Relaxed structures: As2SSe2

In As2SSe2 at 0.5 GPa, every As atom was replaced by P, Sb or Bi. Each began in the structure of As2SSe2, and the atoms and the lattice relaxed at 0.5 GPa within its symmetry.

As2SSe2 (C2/m), at 0.5 GPa, relaxed in r2SCAN+rVV10 (VASP):
{"group": "C2/m", "cell": {"a": 13.516, "b": 3.673, "c": 9.368, "beta": 95.97}, "sites": [["As", "4i", 0.1073, 0, 0.4245], ["As", "4i", 0.2064, 0.5, 0.1323], ["S", "4i", 0.1406, 0, 0.9595], ["Se", "4i", 0.0237, 0.5, 0.2777], ["Se", "4i", 0.2299, 0.5, 0.6671]]}

P2SSe2 (C2/m), at 0.5 GPa, relaxed in r2SCAN+D3(BJ) (VASP):
{"group": "C2/m", "cell": {"a": 13.401, "b": 3.495, "c": 9.18, "beta": 93.44}, "sites": [["P", "4i", 0.0984, 0, 0.4084], ["P", "4i", 0.2095, 0.5, 0.1305], ["S", "4i", 0.1478, 0, 0.9582], ["Se", "4i", 0.0204, 0.5, 0.2731], ["Se", "4i", 0.242, 0.5, 0.6751]]}

P2SSe2 (C2/m), at 0.5 GPa, relaxed in rev-vdW-DF2 (VASP):
{"group": "C2/m", "cell": {"a": 13.12, "b": 3.54, "c": 9.052, "beta": 94.68}, "sites": [["P", "4i", 0.1026, 0, 0.4178], ["P", "4i", 0.2101, 0.5, 0.1336], ["S", "4i", 0.1428, 0, 0.9621], ["Se", "4i", 0.022, 0.5, 0.2728], ["Se", "4i", 0.2319, 0.5, 0.6682]]}

P2SSe2 (C2/m), at 0.5 GPa, relaxed in r2SCAN+rVV10 (VASP):
{"group": "C2/m", "cell": {"a": 13.44, "b": 3.503, "c": 9.205, "beta": 93.4}, "sites": [["P", "4i", 0.0987, 0, 0.4084], ["P", "4i", 0.2096, 0.5, 0.1304], ["S", "4i", 0.1478, 0, 0.9583], ["Se", "4i", 0.0206, 0.5, 0.2733], ["Se", "4i", 0.2419, 0.5, 0.6752]]}

Sb2SSe2 (C2/m), at 0.5 GPa, relaxed in r2SCAN+D3(BJ) (VASP):
{"group": "C2/m", "cell": {"a": 14.022, "b": 3.942, "c": 9.73, "beta": 98.78}, "sites": [["S", "4i", 0.1386, 0, 0.9481], ["Sb", "4i", 0.1073, 0, 0.4438], ["Sb", "4i", 0.1955, 0.5, 0.1295], ["Se", "4i", 0.02, 0.5, 0.2839], ["Se", "4i", 0.229, 0.5, 0.6604]]}

Sb2SSe2 (C2/m), at 0.5 GPa, relaxed in rev-vdW-DF2 (VASP):
{"group": "C2/m", "cell": {"a": 13.765, "b": 3.974, "c": 9.753, "beta": 98.3}, "sites": [["S", "4i", 0.1312, 0, 0.9567], ["Sb", "4i", 0.1085, 0, 0.4451], ["Sb", "4i", 0.1949, 0.5, 0.1313], ["Se", "4i", 0.0194, 0.5, 0.2776], ["Se", "4i", 0.2208, 0.5, 0.6579]]}

Sb2SSe2 (C2/m), at 0.5 GPa, relaxed in r2SCAN+rVV10 (VASP):
{"group": "C2/m", "cell": {"a": 14.058, "b": 3.949, "c": 9.745, "beta": 98.73}, "sites": [["S", "4i", 0.1386, 0, 0.9482], ["Sb", "4i", 0.1075, 0, 0.4438], ["Sb", "4i", 0.1955, 0.5, 0.1294], ["Se", "4i", 0.0201, 0.5, 0.2839], ["Se", "4i", 0.2289, 0.5, 0.6605]]}

Bi2SSe2 (C2/m), at 0.5 GPa, relaxed in r2SCAN+D3(BJ) (VASP):
{"group": "C2/m", "cell": {"a": 14.414, "b": 4.066, "c": 9.795, "beta": 97.16}, "sites": [["Bi", "4i", 0.1158, 0, 0.4636], ["Bi", "4i", 0.187, 0.5, 0.1259], ["S", "4i", 0.1353, 0, 0.9488], ["Se", "4i", 0.0259, 0.5, 0.2976], ["Se", "4i", 0.2273, 0.5, 0.6629]]}

Bi2SSe2 (C2/m), at 0.5 GPa, relaxed in rev-vdW-DF2 (VASP):
{"group": "C2/m", "cell": {"a": 14.268, "b": 4.09, "c": 9.813, "beta": 97.55}, "sites": [["Bi", "4i", 0.115, 0, 0.4611], ["Bi", "4i", 0.1856, 0.5, 0.1252], ["S", "4i", 0.1317, 0, 0.9472], ["Se", "4i", 0.0219, 0.5, 0.2922], ["Se", "4i", 0.2237, 0.5, 0.6638]]}

Bi2SSe2 (C2/m), at 0.5 GPa, relaxed in r2SCAN+rVV10 (VASP):
{"group": "C2/m", "cell": {"a": 14.451, "b": 4.068, "c": 9.775, "beta": 96.78}, "sites": [["Bi", "4i", 0.1163, 0, 0.4665], ["Bi", "4i", 0.1866, 0.5, 0.1263], ["S", "4i", 0.1351, 0, 0.9491], ["Se", "4i", 0.0265, 0.5, 0.2994], ["Se", "4i", 0.2273, 0.5, 0.6631]]}
